Relaxed structures from a DFT study of an adlayer of CH3O on Si-terminated C49-TiSi2(021) (axes a < c < b)

They can include metastable forms and reference structures, such as a clean host or a free molecule. Learned potentials proposed many of the starting structures, and made any amorphous part.

A slab (CH3OSi60Ti30), relaxed in rev-vdW-DF2 with the first 50 atoms held:
95
Lattice="11.7086 0 0 -1.6479 11.592 0 0 0 27.5" pbc="T T F"
Si 1.822 2.099 6
Si 10.859 4.418 6
Si 8.188 6.736 6
Si 5.517 9.055 6
Si 2.845 11.373 6
Si 8.806 2.053 6.371
Si 6.135 4.371 6.371
Si 3.464 6.689 6.371
Si 0.793 9.008 6.371
Si 9.83 11.326 6.371
Ti 7.108 0.096 7.026
Ti 4.437 2.414 7.026
Ti 1.766 4.732 7.026
Ti -0.906 7.051 7.026
Ti 8.132 9.369 7.026
Ti 11.299 2.226 7.299
Ti 8.627 4.544 7.299
Ti 5.956 6.863 7.299
Ti 3.285 9.181 7.299
Ti 0.614 11.499 7.299
Si 9.6 0.269 7.954
Si 6.929 2.587 7.954
Si 4.258 4.906 7.954
Si 1.586 7.224 7.954
Si -1.085 9.543 7.954
Si 4.876 0.222 8.325
Si 2.205 2.541 8.325
Si -0.466 4.859 8.325
Si 8.571 7.177 8.325
Si 5.9 9.496 8.325
Si 0.732 0.844 9.162
Si 9.77 3.162 9.162
Si 7.098 5.481 9.162
Si 4.427 7.799 9.162
Si 1.756 10.117 9.162
Si 7.717 0.797 9.533
Si 5.045 3.115 9.533
Si 2.374 5.434 9.533
Si -0.297 7.752 9.533
Si 8.74 10.07 9.533
Ti 3.347 1.158 10.188
Ti 0.676 3.477 10.188
Ti 9.713 5.795 10.188
Ti 7.042 8.114 10.188
Ti 4.371 10.432 10.188
Ti 10.209 0.97 10.46
Ti 7.538 3.289 10.46
Ti 4.866 5.607 10.46
Ti 2.195 7.926 10.46
Ti -0.476 10.244 10.46
Si 5.856 1.331 11.122
Si 3.18 3.665 11.127
Si 0.494 5.985 11.124
Si 9.534 8.289 11.137
Si 6.864 10.605 11.137
Si 1.108 1.277 11.49
Si 10.173 3.638 11.507
Si 7.508 5.958 11.513
Si 4.841 8.272 11.513
Si 2.169 10.584 11.506
Si 8.703 1.941 12.322
Si 6.035 4.263 12.33
Si 3.372 6.575 12.332
Si 0.697 8.89 12.323
Si 9.714 11.193 12.331
Si 3.959 1.807 12.753
Si 1.233 4.17 12.765
Si 10.284 6.454 12.814
Si 7.612 8.771 12.814
Si 4.943 11.09 12.813
Ti 11.223 2.175 13.335
Ti 8.571 4.485 13.326
Ti 5.899 6.797 13.342
Ti 3.234 9.119 13.324
Ti 0.576 11.423 13.337
Ti 6.458 2.039 13.604
Ti 1.109 6.682 13.608
Ti 10.153 8.992 13.615
Ti 7.472 11.316 13.614
Ti 3.771 4.342 13.671
Si 2.002 2.301 14.173
Si 4.787 0.125 14.369
Si -0.552 4.757 14.372
Si 8.484 7.073 14.372
Si 5.807 9.394 14.371
Si 8.878 2.147 14.642
Si 6.231 4.454 14.644
Si 3.535 6.797 14.646
Si 0.877 9.094 14.642
Si 9.897 11.406 14.65
O 2.845 3.333 15.289
H 4.052 2.446 16.74
C 3.173 3.106 16.673
H 3.397 4.083 17.121
H 2.311 2.647 17.178

A slab (CH3OSi60Ti30), relaxed in rev-vdW-DF2 with the first 50 atoms held:
95
Lattice="11.7086 0 0 -1.6479 11.592 0 0 0 27.5" pbc="T T F"
Si 1.822 2.099 6
Si 10.859 4.418 6
Si 8.188 6.736 6
Si 5.517 9.055 6
Si 2.845 11.373 6
Si 8.806 2.053 6.371
Si 6.135 4.371 6.371
Si 3.464 6.689 6.371
Si 0.793 9.008 6.371
Si 9.83 11.326 6.371
Ti 7.108 0.096 7.026
Ti 4.437 2.414 7.026
Ti 1.766 4.732 7.026
Ti -0.906 7.051 7.026
Ti 8.132 9.369 7.026
Ti 11.299 2.226 7.299
Ti 8.627 4.544 7.299
Ti 5.956 6.863 7.299
Ti 3.285 9.181 7.299
Ti 0.614 11.499 7.299
Si 9.6 0.269 7.954
Si 6.929 2.587 7.954
Si 4.258 4.906 7.954
Si 1.586 7.224 7.954
Si -1.085 9.543 7.954
Si 4.876 0.222 8.325
Si 2.205 2.541 8.325
Si -0.466 4.859 8.325
Si 8.571 7.177 8.325
Si 5.9 9.496 8.325
Si 0.732 0.844 9.162
Si 9.77 3.162 9.162
Si 7.098 5.481 9.162
Si 4.427 7.799 9.162
Si 1.756 10.117 9.162
Si 7.717 0.797 9.533
Si 5.045 3.115 9.533
Si 2.374 5.434 9.533
Si -0.297 7.752 9.533
Si 8.74 10.07 9.533
Ti 3.347 1.158 10.188
Ti 0.676 3.477 10.188
Ti 9.713 5.795 10.188
Ti 7.042 8.114 10.188
Ti 4.371 10.432 10.188
Ti 10.209 0.97 10.46
Ti 7.538 3.289 10.46
Ti 4.866 5.607 10.46
Ti 2.195 7.926 10.46
Ti -0.476 10.244 10.46
Si 5.856 1.331 11.122
Si 3.18 3.666 11.127
Si 0.494 5.985 11.124
Si 9.534 8.289 11.137
Si 6.864 10.605 11.137
Si 1.108 1.277 11.49
Si 10.173 3.638 11.507
Si 7.508 5.958 11.513
Si 4.841 8.272 11.513
Si 2.169 10.584 11.506
Si 8.703 1.941 12.322
Si 6.034 4.263 12.33
Si 3.372 6.575 12.332
Si 0.697 8.89 12.323
Si 9.714 11.193 12.331
Si 3.958 1.807 12.753
Si 1.233 4.17 12.765
Si 10.284 6.453 12.814
Si 7.612 8.771 12.814
Si 4.943 11.09 12.813
Ti 11.223 2.175 13.335
Ti 8.57 4.485 13.326
Ti 5.899 6.797 13.342
Ti 3.234 9.119 13.324
Ti 0.576 11.423 13.337
Ti 6.458 2.039 13.604
Ti 1.109 6.682 13.608
Ti 10.152 8.992 13.615
Ti 7.472 11.316 13.614
Ti 3.771 4.342 13.671
Si 2.002 2.301 14.173
Si 4.787 0.125 14.369
Si -0.552 4.757 14.372
Si 8.483 7.073 14.372
Si 5.807 9.394 14.371
Si 8.878 2.147 14.642
Si 6.231 4.454 14.644
Si 3.535 6.797 14.646
Si 0.877 9.094 14.642
Si 9.897 11.406 14.65
O 2.845 3.333 15.288
C 3.163 3.113 16.676
H 4.043 2.456 16.753
H 3.38 4.093 17.121
H 2.299 2.654 17.177

A slab (CH3OSi60Ti30), relaxed in rev-vdW-DF2 with the first 50 atoms held:
95
Lattice="11.7086 0 0 -1.6479 11.592 0 0 0 27.5" pbc="T T F"
Si 1.822 2.099 6
Si 10.859 4.418 6
Si 8.188 6.736 6
Si 5.517 9.055 6
Si 2.845 11.373 6
Si 8.806 2.053 6.371
Si 6.135 4.371 6.371
Si 3.464 6.689 6.371
Si 0.793 9.008 6.371
Si 9.83 11.326 6.371
Ti 7.108 0.096 7.026
Ti 4.437 2.414 7.026
Ti 1.766 4.732 7.026
Ti -0.906 7.051 7.026
Ti 8.132 9.369 7.026
Ti 11.299 2.226 7.299
Ti 8.627 4.544 7.299
Ti 5.956 6.863 7.299
Ti 3.285 9.181 7.299
Ti 0.614 11.499 7.299
Si 9.6 0.269 7.954
Si 6.929 2.587 7.954
Si 4.258 4.906 7.954
Si 1.586 7.224 7.954
Si -1.085 9.543 7.954
Si 4.876 0.222 8.325
Si 2.205 2.541 8.325
Si -0.466 4.859 8.325
Si 8.571 7.177 8.325
Si 5.9 9.496 8.325
Si 0.732 0.844 9.162
Si 9.77 3.162 9.162
Si 7.098 5.481 9.162
Si 4.427 7.799 9.162
Si 1.756 10.117 9.162
Si 7.717 0.797 9.533
Si 5.045 3.115 9.533
Si 2.374 5.434 9.533
Si -0.297 7.752 9.533
Si 8.74 10.07 9.533
Ti 3.347 1.158 10.188
Ti 0.676 3.477 10.188
Ti 9.713 5.795 10.188
Ti 7.042 8.114 10.188
Ti 4.371 10.432 10.188
Ti 10.209 0.97 10.46
Ti 7.538 3.289 10.46
Ti 4.866 5.607 10.46
Ti 2.195 7.926 10.46
Ti -0.476 10.244 10.46
Si 5.856 1.332 11.124
Si 3.181 3.664 11.127
Si 0.494 5.985 11.122
Si 9.534 8.289 11.137
Si 6.864 10.605 11.137
Si 1.108 1.276 11.49
Si 10.173 3.637 11.506
Si 7.508 5.957 11.513
Si 4.842 8.272 11.513
Si 2.17 10.584 11.507
Si 8.704 1.941 12.323
Si 6.036 4.264 12.332
Si 3.372 6.574 12.33
Si 0.697 8.889 12.322
Si 9.715 11.193 12.331
Si 3.954 1.808 12.765
Si 1.232 4.173 12.754
Si 10.284 6.454 12.813
Si 7.613 8.771 12.814
Si 4.942 11.089 12.814
Ti 11.229 2.178 13.337
Ti 8.573 4.485 13.324
Ti 5.899 6.797 13.342
Ti 3.234 9.117 13.326
Ti 0.574 11.418 13.336
Ti 6.46 2.039 13.608
Ti 1.11 6.681 13.604
Ti 10.152 8.991 13.615
Ti 7.474 11.317 13.615
Ti 3.769 4.345 13.671
Si 1.997 2.306 14.173
Si 4.787 0.123 14.372
Si -0.549 4.756 14.37
Si 8.483 7.071 14.371
Si 5.809 9.395 14.372
Si 8.88 2.148 14.642
Si 6.232 4.457 14.646
Si 3.533 6.796 14.644
Si 0.876 9.092 14.642
Si 9.899 11.404 14.65
O 2.901 3.286 15.288
C 2.639 3.573 16.675
H 1.868 4.354 16.75
H 3.579 3.923 17.12
H 2.303 2.655 17.177

A slab (CH3OSi60Ti30), relaxed in rev-vdW-DF2 with the first 50 atoms held:
95
Lattice="11.7086 0 0 -1.6479 11.592 0 0 0 27.5" pbc="T T F"
Si 1.822 2.099 6
Si 10.859 4.418 6
Si 8.188 6.736 6
Si 5.517 9.055 6
Si 2.845 11.373 6
Si 8.806 2.053 6.371
Si 6.135 4.371 6.371
Si 3.464 6.689 6.371
Si 0.793 9.008 6.371
Si 9.83 11.326 6.371
Ti 7.108 0.096 7.026
Ti 4.437 2.414 7.026
Ti 1.766 4.732 7.026
Ti -0.906 7.051 7.026
Ti 8.132 9.369 7.026
Ti 11.299 2.226 7.299
Ti 8.627 4.544 7.299
Ti 5.956 6.863 7.299
Ti 3.285 9.181 7.299
Ti 0.614 11.499 7.299
Si 9.6 0.269 7.954
Si 6.929 2.587 7.954
Si 4.258 4.906 7.954
Si 1.586 7.224 7.954
Si -1.085 9.543 7.954
Si 4.876 0.222 8.325
Si 2.205 2.541 8.325
Si -0.466 4.859 8.325
Si 8.571 7.177 8.325
Si 5.9 9.496 8.325
Si 0.732 0.844 9.162
Si 9.77 3.162 9.162
Si 7.098 5.481 9.162
Si 4.427 7.799 9.162
Si 1.756 10.117 9.162
Si 7.717 0.797 9.533
Si 5.045 3.115 9.533
Si 2.374 5.434 9.533
Si -0.297 7.752 9.533
Si 8.74 10.07 9.533
Ti 3.347 1.158 10.188
Ti 0.676 3.477 10.188
Ti 9.713 5.795 10.188
Ti 7.042 8.114 10.188
Ti 4.371 10.432 10.188
Ti 10.209 0.97 10.46
Ti 7.538 3.289 10.46
Ti 4.866 5.607 10.46
Ti 2.195 7.926 10.46
Ti -0.476 10.244 10.46
Si 5.843 1.336 11.136
Si 3.173 3.654 11.138
Si 0.503 5.976 11.136
Si 9.537 8.293 11.138
Si 6.866 10.61 11.136
Si 1.151 1.309 11.503
Si 10.185 3.641 11.517
Si 7.5 5.96 11.503
Si 4.843 8.268 11.512
Si 2.162 10.595 11.511
Si 6.048 4.241 12.332
Si 3.374 6.571 12.325
Si 0.688 8.903 12.325
Si 9.715 11.221 12.332
Si 8.734 1.97 12.373
Si 3.936 1.819 12.809
Si 1.267 4.151 12.814
Si 10.297 6.476 12.813
Si 7.613 8.789 12.808
Si 4.919 11.065 12.759
Ti 11.31 2.159 13.325
Ti 8.56 4.546 13.326
Ti 5.913 6.798 13.339
Ti 3.221 9.108 13.321
Ti 0.556 11.448 13.339
Ti 6.493 1.978 13.625
Ti 3.806 4.356 13.617
Ti 1.127 6.695 13.61
Ti 10.142 9.018 13.617
Ti 7.412 11.343 13.622
Si 4.763 0.094 14.335
Si 5.789 9.365 14.334
Si 2.139 2.447 14.36
Si -0.524 4.793 14.387
Si 8.488 7.098 14.361
Si 6.252 4.41 14.648
Si 3.557 6.771 14.64
Si 0.86 9.111 14.64
Si 9.854 11.448 14.647
Si 9.19 2.493 14.731
O 8.026 1.148 15.111
C 7.76 0.827 16.509
H 5.394 11.591 16.519
H 8.701 0.526 16.991
H 7.333 1.712 17.003

A slab (C5H15O5Si60Ti30), relaxed in rev-vdW-DF2 with the first 50 atoms held:
115
Lattice="11.7086 0 0 -1.6479 11.592 0 0 0 27.5" pbc="T T F"
Si 1.822 2.099 6
Si 10.859 4.418 6
Si 8.188 6.736 6
Si 5.517 9.055 6
Si 2.845 11.373 6
Si 8.806 2.053 6.371
Si 6.135 4.371 6.371
Si 3.464 6.689 6.371
Si 0.793 9.008 6.371
Si 9.83 11.326 6.371
Ti 7.108 0.096 7.026
Ti 4.437 2.414 7.026
Ti 1.766 4.732 7.026
Ti -0.906 7.051 7.026
Ti 8.132 9.369 7.026
Ti 11.299 2.226 7.299
Ti 8.627 4.544 7.299
Ti 5.956 6.863 7.299
Ti 3.285 9.181 7.299
Ti 0.614 11.499 7.299
Si 9.6 0.269 7.954
Si 6.929 2.587 7.954
Si 4.258 4.906 7.954
Si 1.586 7.224 7.954
Si -1.085 9.543 7.954
Si 4.876 0.222 8.325
Si 2.205 2.541 8.325
Si -0.466 4.859 8.325
Si 8.571 7.177 8.325
Si 5.9 9.496 8.325
Si 0.732 0.844 9.162
Si 9.77 3.162 9.162
Si 7.098 5.481 9.162
Si 4.427 7.799 9.162
Si 1.756 10.117 9.162
Si 7.717 0.797 9.533
Si 5.045 3.115 9.533
Si 2.374 5.434 9.533
Si -0.297 7.752 9.533
Si 8.74 10.07 9.533
Ti 3.347 1.158 10.188
Ti 0.676 3.477 10.188
Ti 9.713 5.795 10.188
Ti 7.042 8.114 10.188
Ti 4.371 10.432 10.188
Ti 10.209 0.97 10.46
Ti 7.538 3.289 10.46
Ti 4.866 5.607 10.46
Ti 2.195 7.926 10.46
Ti -0.476 10.244 10.46
Si 5.849 1.34 11.106
Si 3.177 3.659 11.109
Si 0.507 5.976 11.106
Si 9.544 8.296 11.108
Si 6.872 10.614 11.107
Si 1.09 1.252 11.475
Si 10.129 3.573 11.475
Si 7.456 5.889 11.474
Si 4.785 8.21 11.475
Si 2.115 10.528 11.475
Si 8.663 1.883 12.329
Si 5.989 4.201 12.33
Si 3.322 6.52 12.332
Si 0.646 8.838 12.328
Si 9.686 11.156 12.333
Si 3.919 1.823 12.72
Si 1.243 4.14 12.72
Si 10.286 6.46 12.723
Si 7.609 8.779 12.723
Si 4.939 11.097 12.719
Ti 11.221 2.131 13.311
Ti 8.551 4.445 13.31
Ti 5.88 6.764 13.309
Ti 3.207 9.087 13.312
Ti 0.539 11.398 13.31
Ti 6.424 1.998 13.654
Ti 3.744 4.316 13.666
Ti 1.082 6.635 13.651
Ti 10.11 8.954 13.664
Ti 7.443 11.272 13.659
Si 1.962 2.248 14.16
Si 10.997 4.584 14.177
Si 8.329 6.889 14.158
Si 5.654 9.215 14.169
Si 2.986 11.539 14.173
Si 6.21 4.458 14.65
Si 0.864 9.089 14.648
Si 8.883 2.14 14.65
Si 3.542 6.777 14.655
Si 9.907 11.417 14.654
O 5.543 0.919 15.315
O 2.836 3.223 15.324
O 0.214 5.559 15.306
O 9.193 7.865 15.328
O 6.538 10.198 15.32
C 5.137 1.347 16.622
H 4.845 2.404 16.58
H 1.271 3.638 16.64
C 2.367 3.557 16.637
C -0.145 5.995 16.623
H -0.597 6.993 16.565
H 7.598 8.114 16.649
C 8.691 8.232 16.622
C 6.087 10.609 16.619
H 7.861 0.105 16.699
H 8.959 9.281 16.81
H 5.028 10.342 16.755
H 2.813 4.52 16.922
H 4.292 0.732 16.972
H 10.856 5.28 17.074
H 0.775 6.046 17.225
H 5.991 1.232 17.306
H 2.675 2.772 17.346
H 9.146 7.582 17.386
H 6.696 10.107 17.387

A slab (C5H15O5Si60Ti30), relaxed in rev-vdW-DF2 with the first 50 atoms held:
115
Lattice="11.7086 0 0 -1.6479 11.592 0 0 0 27.5" pbc="T T F"
Si 1.822 2.099 6
Si 10.859 4.418 6
Si 8.188 6.736 6
Si 5.517 9.055 6
Si 2.845 11.373 6
Si 8.806 2.053 6.371
Si 6.135 4.371 6.371
Si 3.464 6.689 6.371
Si 0.793 9.008 6.371
Si 9.83 11.326 6.371
Ti 7.108 0.096 7.026
Ti 4.437 2.414 7.026
Ti 1.766 4.732 7.026
Ti -0.906 7.051 7.026
Ti 8.132 9.369 7.026
Ti 11.299 2.226 7.299
Ti 8.627 4.544 7.299
Ti 5.956 6.863 7.299
Ti 3.285 9.181 7.299
Ti 0.614 11.499 7.299
Si 9.6 0.269 7.954
Si 6.929 2.587 7.954
Si 4.258 4.906 7.954
Si 1.586 7.224 7.954
Si -1.085 9.543 7.954
Si 4.876 0.222 8.325
Si 2.205 2.541 8.325
Si -0.466 4.859 8.325
Si 8.571 7.177 8.325
Si 5.9 9.496 8.325
Si 0.732 0.844 9.162
Si 9.77 3.162 9.162
Si 7.098 5.481 9.162
Si 4.427 7.799 9.162
Si 1.756 10.117 9.162
Si 7.717 0.797 9.533
Si 5.045 3.115 9.533
Si 2.374 5.434 9.533
Si -0.297 7.752 9.533
Si 8.74 10.07 9.533
Ti 3.347 1.158 10.188
Ti 0.676 3.477 10.188
Ti 9.713 5.795 10.188
Ti 7.042 8.114 10.188
Ti 4.371 10.432 10.188
Ti 10.209 0.97 10.46
Ti 7.538 3.289 10.46
Ti 4.866 5.607 10.46
Ti 2.195 7.926 10.46
Ti -0.476 10.244 10.46
Si 5.849 1.34 11.108
Si 3.177 3.659 11.108
Si 0.507 5.976 11.106
Si 9.543 8.296 11.108
Si 6.872 10.614 11.106
Si 1.09 1.254 11.475
Si 10.129 3.573 11.475
Si 7.455 5.889 11.475
Si 4.786 8.21 11.475
Si 2.114 10.526 11.474
Si 8.66 1.883 12.327
Si 5.989 4.202 12.333
Si 3.322 6.52 12.33
Si 0.646 8.838 12.329
Si 9.688 11.157 12.333
Si 3.916 1.824 12.72
Si 1.243 4.141 12.72
Si 10.285 6.46 12.721
Si 7.609 8.777 12.719
Si 4.942 11.098 12.725
Ti 11.22 2.132 13.312
Ti 8.552 4.444 13.31
Ti 5.879 6.768 13.311
Ti 3.208 9.084 13.312
Ti 0.538 11.399 13.308
Ti 6.417 2 13.661
Ti 3.745 4.316 13.664
Ti 1.081 6.635 13.652
Ti 10.11 8.954 13.666
Ti 7.449 11.272 13.652
Si 1.96 2.252 14.164
Si 10.998 4.586 14.176
Si 8.328 6.886 14.16
Si 5.655 9.22 14.175
Si 2.985 11.532 14.162
Si 8.877 2.134 14.648
Si 0.866 9.092 14.649
Si 6.211 4.463 14.654
Si 3.539 6.776 14.652
Si 9.91 11.416 14.655
O 5.499 0.919 15.329
O 2.839 3.231 15.324
O 0.209 5.562 15.308
O 9.198 7.861 15.326
O 6.582 10.192 15.306
H 7.417 0.038 16.557
C 5.005 1.319 16.615
C 2.368 3.605 16.625
C -0.162 5.994 16.623
H -0.546 7.021 16.572
H 7.623 8.243 16.642
C 8.722 8.197 16.637
C 6.214 10.629 16.62
H 3.957 0.999 16.731
H 5.074 2.412 16.693
H 1.27 3.551 16.662
H 2.698 4.634 16.825
H 9.138 9.177 16.908
H 10.78 5.32 17.037
H 5.498 9.92 17.065
H 7.129 10.675 17.23
H 0.738 5.974 17.257
H 5.619 0.848 17.399
H 2.792 2.922 17.378
H 9.057 7.431 17.354

A slab (C5H15O5Si60Ti30), relaxed in rev-vdW-DF2 with the first 50 atoms held:
115
Lattice="11.7086 0 0 -1.6479 11.592 0 0 0 27.5" pbc="T T F"
Si 1.822 2.099 6
Si 10.859 4.418 6
Si 8.188 6.736 6
Si 5.517 9.055 6
Si 2.845 11.373 6
Si 8.806 2.053 6.371
Si 6.135 4.371 6.371
Si 3.464 6.689 6.371
Si 0.793 9.008 6.371
Si 9.83 11.326 6.371
Ti 7.108 0.096 7.026
Ti 4.437 2.414 7.026
Ti 1.766 4.732 7.026
Ti -0.906 7.051 7.026
Ti 8.132 9.369 7.026
Ti 11.299 2.226 7.299
Ti 8.627 4.544 7.299
Ti 5.956 6.863 7.299
Ti 3.285 9.181 7.299
Ti 0.614 11.499 7.299
Si 9.6 0.269 7.954
Si 6.929 2.587 7.954
Si 4.258 4.906 7.954
Si 1.586 7.224 7.954
Si -1.085 9.543 7.954
Si 4.876 0.222 8.325
Si 2.205 2.541 8.325
Si -0.466 4.859 8.325
Si 8.571 7.177 8.325
Si 5.9 9.496 8.325
Si 0.732 0.844 9.162
Si 9.77 3.162 9.162
Si 7.098 5.481 9.162
Si 4.427 7.799 9.162
Si 1.756 10.117 9.162
Si 7.717 0.797 9.533
Si 5.045 3.115 9.533
Si 2.374 5.434 9.533
Si -0.297 7.752 9.533
Si 8.74 10.07 9.533
Ti 3.347 1.158 10.188
Ti 0.676 3.477 10.188
Ti 9.713 5.795 10.188
Ti 7.042 8.114 10.188
Ti 4.371 10.432 10.188
Ti 10.209 0.97 10.46
Ti 7.538 3.289 10.46
Ti 4.866 5.607 10.46
Ti 2.195 7.926 10.46
Ti -0.476 10.244 10.46
Si 5.846 1.343 11.106
Si 3.176 3.66 11.109
Si 0.503 5.979 11.106
Si 9.541 8.298 11.107
Si 6.87 10.616 11.108
Si 1.087 1.255 11.475
Si 10.125 3.575 11.475
Si 7.454 5.892 11.475
Si 4.782 8.211 11.474
Si 2.112 10.53 11.475
Si 8.659 1.883 12.328
Si 5.988 4.206 12.332
Si 3.317 6.52 12.329
Si 0.644 8.842 12.329
Si 9.682 11.159 12.332
Si 3.925 1.813 12.721
Si 1.254 4.136 12.722
Si 10.291 6.452 12.719
Si 7.62 8.77 12.722
Si 4.949 11.092 12.721
Ti 11.21 2.137 13.309
Ti 8.545 4.454 13.312
Ti 5.869 6.773 13.309
Ti 3.198 9.091 13.31
Ti 0.53 11.409 13.31
Ti 6.417 2.004 13.654
Ti 3.747 4.314 13.665
Ti 1.074 6.641 13.655
Ti 10.112 8.954 13.661
Ti 7.442 11.27 13.663
Si 1.952 2.258 14.16
Si 11.003 4.58 14.173
Si 8.325 6.895 14.168
Si 5.649 9.215 14.159
Si 2.991 11.532 14.173
Si 8.879 2.135 14.648
Si 3.538 6.775 14.65
Si 6.213 4.46 14.655
Si 0.868 9.095 14.651
Si 9.909 11.415 14.653
O 5.477 0.979 15.311
O 2.796 3.255 15.326
O 0.127 5.62 15.314
O 9.173 7.907 15.322
O 6.494 10.212 15.326
H 7.049 0.51 16.576
C 5.961 0.649 16.62
H 3.338 1.732 16.646
C 3.213 2.825 16.63
H 1.687 5.098 16.573
C 0.607 5.285 16.622
C 9.634 7.511 16.622
C 6.932 9.777 16.621
H 9.582 6.417 16.726
H -1.035 7.848 16.735
H 6.919 8.677 16.673
H 7.955 10.146 16.782
H 4.17 3.314 16.86
H 0.082 4.391 16.997
H 3.826 11.321 16.98
H 5.729 1.487 17.296
H 0.415 6.138 17.289
H 2.452 3.115 17.371
H 9.004 7.985 17.389
H 6.257 10.186 17.389

A slab (C5H15O5Si60Ti30), relaxed in rev-vdW-DF2 with the first 50 atoms held:
115
Lattice="11.7086 0 0 -1.6479 11.592 0 0 0 27.5" pbc="T T F"
Si 1.822 2.099 6
Si 10.859 4.418 6
Si 8.188 6.736 6
Si 5.517 9.055 6
Si 2.845 11.373 6
Si 8.806 2.053 6.371
Si 6.135 4.371 6.371
Si 3.464 6.689 6.371
Si 0.793 9.008 6.371
Si 9.83 11.326 6.371
Ti 7.108 0.096 7.026
Ti 4.437 2.414 7.026
Ti 1.766 4.732 7.026
Ti -0.906 7.051 7.026
Ti 8.132 9.369 7.026
Ti 11.299 2.226 7.299
Ti 8.627 4.544 7.299
Ti 5.956 6.863 7.299
Ti 3.285 9.181 7.299
Ti 0.614 11.499 7.299
Si 9.6 0.269 7.954
Si 6.929 2.587 7.954
Si 4.258 4.906 7.954
Si 1.586 7.224 7.954
Si -1.085 9.543 7.954
Si 4.876 0.222 8.325
Si 2.205 2.541 8.325
Si -0.466 4.859 8.325
Si 8.571 7.177 8.325
Si 5.9 9.496 8.325
Si 0.732 0.844 9.162
Si 9.77 3.162 9.162
Si 7.098 5.481 9.162
Si 4.427 7.799 9.162
Si 1.756 10.117 9.162
Si 7.717 0.797 9.533
Si 5.045 3.115 9.533
Si 2.374 5.434 9.533
Si -0.297 7.752 9.533
Si 8.74 10.07 9.533
Ti 3.347 1.158 10.188
Ti 0.676 3.477 10.188
Ti 9.713 5.795 10.188
Ti 7.042 8.114 10.188
Ti 4.371 10.432 10.188
Ti 10.209 0.97 10.46
Ti 7.538 3.289 10.46
Ti 4.866 5.607 10.46
Ti 2.195 7.926 10.46
Ti -0.476 10.244 10.46
Si 5.849 1.34 11.106
Si 3.177 3.659 11.109
Si 0.507 5.976 11.106
Si 9.544 8.296 11.107
Si 6.872 10.614 11.108
Si 1.089 1.252 11.475
Si 10.128 3.573 11.475
Si 7.456 5.889 11.474
Si 4.785 8.209 11.475
Si 2.115 10.528 11.475
Si 8.664 1.883 12.33
Si 5.988 4.201 12.329
Si 3.322 6.52 12.332
Si 0.646 8.838 12.327
Si 9.685 11.156 12.333
Si 3.919 1.823 12.721
Si 1.243 4.141 12.721
Si 10.285 6.461 12.722
Si 7.61 8.779 12.721
Si 4.939 11.096 12.719
Ti 11.221 2.131 13.311
Ti 8.55 4.446 13.311
Ti 5.88 6.763 13.308
Ti 3.207 9.087 13.312
Ti 0.538 11.399 13.31
Ti 6.424 1.998 13.653
Ti 3.744 4.317 13.666
Ti 1.082 6.636 13.652
Ti 10.111 8.954 13.662
Ti 7.441 11.271 13.662
Si 1.961 2.249 14.159
Si 10.997 4.585 14.175
Si 8.328 6.893 14.16
Si 5.655 9.21 14.167
Si 2.985 11.539 14.175
Si 6.209 4.455 14.649
Si 0.864 9.09 14.648
Si 8.883 2.139 14.652
Si 3.543 6.778 14.655
Si 9.906 11.418 14.654
O 5.552 0.92 15.31
O 2.833 3.222 15.325
O 0.206 5.562 15.308
O 9.194 7.87 15.328
O 6.536 10.191 15.323
C 5.174 1.35 16.624
H 4.794 2.378 16.573
H 1.258 3.621 16.636
C 2.356 3.558 16.636
C -0.17 5.998 16.621
H -0.536 7.031 16.566
C 8.699 8.254 16.619
C 6.073 10.579 16.624
H 7.627 8.016 16.696
H 8.852 9.334 16.743
H 4.984 10.445 16.696
H 7.979 0.044 16.777
H 2.786 4.53 16.915
H 4.403 0.676 17.031
H 10.757 5.337 17.027
H 6.069 1.325 17.263
H 0.724 5.963 17.262
H 2.676 2.783 17.35
H 9.251 7.702 17.396
H 6.57 9.959 17.387
